Relaxed structures from a DFT study of the aqueous equilibrium [HfF2(H2O)6]²⁺ + F⁻ ⇌ [HfF3(H2O)5]⁺ + H2O

They can include metastable forms and fragments. Learned potentials proposed many of the starting structures.

A dissolved species (3 F, 6 H, 1 Hf and 3 O atoms, charge +1, singlet), relaxed in B3LYP-D4 in a continuum of water:
13
pbc="F F F"
Hf 0.069 0.506 -0.872
F 0.161 2.459 -0.833
F -1.35 0.362 -2.21
F 1.6 0.187 -2.045
O 1.573 0.127 0.74
O -0.426 -1.637 -0.473
O -1.254 0.818 0.91
H 2.405 -0.357 0.603
H -1.262 -2.06 -0.731
H -1.534 0.083 1.481
H -1.221 1.62 1.46
H 1.317 0.011 1.671
H -0.08 -2.118 0.298

A dissolved species (3 F, 8 H, 1 Hf and 4 O atoms, charge +1, singlet), relaxed in B3LYP-D4 in a continuum of water:
16
pbc="F F F"
Hf -0.135 -0.888 0.274
F -1.311 -2.439 -0.133
F 1.404 -2.089 0.007
F -0.896 -1.117 2.091
O 1.324 0.085 1.768
O -1.254 1.072 0.474
O 1.328 0.515 -0.864
O -0.969 -0.55 -1.8
H 0.994 0.365 2.636
H 1.99 0.732 1.485
H -1.254 1.722 -0.25
H -1.182 1.577 1.302
H 1.072 1.446 -0.976
H 1.637 0.213 -1.735
H -1.826 -0.95 -2.022
H -0.92 0.306 -2.258

A dissolved species (3 F, 10 H, 1 Hf and 5 O atoms, charge +1, singlet), relaxed in B3LYP-D4 in a continuum of water:
19
pbc="F F F"
Hf 0.634 0.513 -0.032
F 2.235 0.794 1.141
F 1.972 0.933 -1.448
F 0.184 2.432 0.24
O -0.118 0.617 2.25
O 1.108 -1.549 0.917
O 0.524 -1.201 -1.615
O -1.487 -0.328 0.263
O -0.736 1.25 -1.837
H 0.57 1.03 2.797
H -0.925 1.132 2.41
H 0.529 -2.304 0.724
H 1.259 -1.563 1.876
H -0.253 -1.783 -1.669
H 0.738 -0.942 -2.526
H -1.645 -0.949 0.994
H -1.995 -0.657 -0.497
H -1.236 0.614 -2.375
H -1.357 1.961 -1.611

A dissolved species (3 F, 6 H, 1 Hf and 3 O atoms, charge +1, singlet), relaxed in B3LYP-D4 in a continuum of water:
13
pbc="F F F"
Hf -0.39 -0.933 -0.021
F 0.828 -2.458 -0.152
F -1.442 -1.558 1.504
F -1.644 -1.439 -1.433
O 0.793 0.133 1.554
O -1.387 1.067 -0.165
O 1.098 0.059 -1.366
H 0.44 0.353 2.433
H 1.472 0.794 1.337
H -1.874 1.362 -0.954
H -1.008 1.858 0.254
H 1.103 1.019 -1.52
H 2.011 -0.259 -1.471

A dissolved species (3 F, 10 H, 1 Hf and 5 O atoms, charge +1, singlet), relaxed in B3LYP-D4 in a continuum of water:
19
pbc="F F F"
Hf 0.319 0.089 -0.095
F 1.133 0.661 1.649
F -0.053 -1.479 -1.296
F 1.366 1.244 -1.327
O -1.331 0.731 -1.65
O -0.558 2.195 0.443
O -1.686 -0.213 0.97
O 0.473 -1.844 1.245
O 2.443 -0.826 -0.255
H -1.238 1.582 -2.109
H -1.393 0.057 -2.348
H -0.6 2.885 -0.24
H -0.065 2.583 1.185
H -2.039 -1.116 1.037
H -2.427 0.353 0.694
H -0.052 -2.616 0.977
H 0.345 -1.741 2.202
H 2.842 -0.802 -1.14
H 2.521 -1.742 0.059

A dissolved species (3 F, 10 H, 1 Hf and 5 O atoms, charge +1, singlet), relaxed in B3LYP-D4 in a continuum of water:
19
pbc="F F F"
Hf 0.32 0.09 -0.093
F 1.135 0.672 1.647
F -0.047 -1.484 -1.287
F 1.367 1.244 -1.328
O -1.32 0.738 -1.657
O -0.564 2.19 0.45
O -1.69 -0.222 0.954
O 0.477 -1.834 1.259
O 2.447 -0.822 -0.248
H -1.159 1.551 -2.165
H -1.432 0.033 -2.316
H -0.697 2.868 -0.233
H -0.038 2.611 1.15
H -2.044 -1.125 1.016
H -2.43 0.347 0.682
H -0.066 -2.601 1.013
H 0.373 -1.717 2.217
H 2.846 -0.802 -1.133
H 2.523 -1.737 0.069

A dissolved species with 12 outer waters (3 F, 34 H, 1 Hf and 17 O atoms, charge +1, singlet), relaxed in B3LYP-D4 in a continuum of water:
55
pbc="F F F"
Hf 0.075 -0.476 -0.808
F 1.342 -0.119 0.799
F -0.799 -2.006 -1.823
F 1.223 0.646 -2.017
O -1.411 0.449 -2.22
O -0.157 1.851 -0.106
O -1.747 -0.341 0.455
O 0.044 -2.369 0.616
O 1.834 -1.765 -1.402
H -1.439 1.427 -2.337
H -2.361 0.128 -2.231
H -0.718 1.933 0.682
H 0.735 2.204 0.159
H -1.709 -0.656 1.393
H -2.501 0.304 0.36
H -0.529 -3.066 0.259
H -0.286 -2.189 1.529
H 2.659 -1.246 -1.611
H 2.13 -2.535 -0.849
O -1.384 3.191 -2.14
H -0.796 2.964 -1.383
H -0.868 3.758 -2.732
O 3.906 -0.135 -1.955
H 3.23 0.563 -2.018
H 4.374 0.027 -1.099
O 2.385 2.51 0.519
H 2.558 1.578 0.74
H 2.532 2.992 1.347
O 3.401 -1.543 1.781
H 3.373 -1.584 2.749
H 2.592 -1.056 1.509
O -3.96 -0.328 -2.141
H -3.868 -1.279 -1.894
H -4.135 0.142 -1.297
O -3.308 -2.962 -1.558
H -2.361 -2.703 -1.609
H -3.45 -3.21 -0.632
O 2.98 -3.697 0.119
H 2.379 -4.345 0.517
H 3.178 -3.053 0.839
O -1.111 -1.339 2.864
H -1.639 -1.693 3.595
H -0.537 -0.619 3.23
O 5.188 0.106 0.464
H 4.611 -0.458 1.032
H 5.132 0.993 0.849
O -3.773 3.677 -0.895
H -2.916 3.63 -1.382
H -3.666 4.403 -0.261
O 0.655 0.672 3.318
H 0.242 1.549 3.327
H 0.938 0.534 2.389
O -3.892 1.204 0.182
H -4.514 1.193 0.925
H -3.862 2.144 -0.146

A dissolved species with 12 outer waters (3 F, 34 H, 1 Hf and 17 O atoms, charge +1, singlet), relaxed in B3LYP-D4 in a continuum of water:
55
pbc="F F F"
Hf 1.337 -0.663 -0.622
F 2.482 -0.345 1.024
F 0.659 -2.169 -1.814
F 2.724 0.127 -1.866
O 0.074 0.288 -2.282
O 1.146 1.532 -0.068
O -0.702 -0.448 0.318
O 0.99 -2.469 0.812
O 3.152 -2.192 -0.786
H -0.044 1.262 -2.335
H -0.795 -0.128 -2.552
H 0.719 2.219 -0.625
H 1.238 1.873 0.858
H -1.26 -1.269 0.366
H -1.277 0.325 0.048
H 0.1 -2.874 0.716
H 1.07 -2.248 1.781
H 3.379 -2.456 -1.693
H 2.925 -3.016 -0.323
O -2.55 2.231 2.469
H -1.897 1.567 2.796
H -3.406 1.943 2.821
O -0.481 0.431 2.995
H -0.552 0.086 2.078
H 0.187 1.152 2.917
O -1.744 -2.904 0.431
H -2.469 -3.235 0.981
H -1.905 -3.221 -0.49
O 0.226 3.011 -2.125
H 1.114 3.064 -2.562
H -0.274 3.803 -2.371
O -1.663 -3.364 -2.239
H -1.66 -4.205 -2.72
H -0.725 -3.068 -2.185
O 1.09 -1.827 3.44
H 0.615 -2.469 3.989
H 0.523 -1.019 3.439
O -2.231 1.666 -0.16
H -1.738 2.379 -0.596
H -2.397 1.967 0.773
O 1.403 2.37 2.5
H 2.267 2.012 2.829
H 1.366 3.304 2.752
O -4.204 0.49 -1.656
H -4.71 -0.099 -1.076
H -3.572 0.956 -1.058
O -2.23 -0.772 -3.117
H -2.196 -1.723 -2.879
H -2.983 -0.393 -2.604
O 3.635 0.939 3.061
H 3.538 0.42 3.874
H 3.295 0.358 2.344
O 2.752 2.608 -3.009
H 2.878 2.495 -3.963
H 2.782 1.698 -2.637
